Relaxed crystal structures

Ni8Al (I4/mmm), relaxed in r2SCAN:
{"group": "I4/mmm", "cell": {"a": 7.411, "c": 3.506}, "sites": [["Ni", "8h", 0.3322, 0.3322, 0], ["Ni", "8i", 0.3348, 0, 0], ["Al", "2a", 0, 0, 0]]}

Ni8As (I4/mmm), relaxed in r2SCAN:
{"group": "I4/mmm", "cell": {"a": 7.414, "c": 3.539}, "sites": [["Ni", "8h", 0.3328, 0.3328, 0], ["Ni", "8i", 0.3353, 0, 0], ["As", "2a", 0, 0, 0]]}

WNi8 (I4/mmm), relaxed in r2SCAN:
{"group": "I4/mmm", "cell": {"a": 7.486, "c": 3.518}, "sites": [["W", "2a", 0, 0, 0], ["Ni", "8h", 0.333, 0.333, 0], ["Ni", "8i", 0.3345, 0, 0]]}
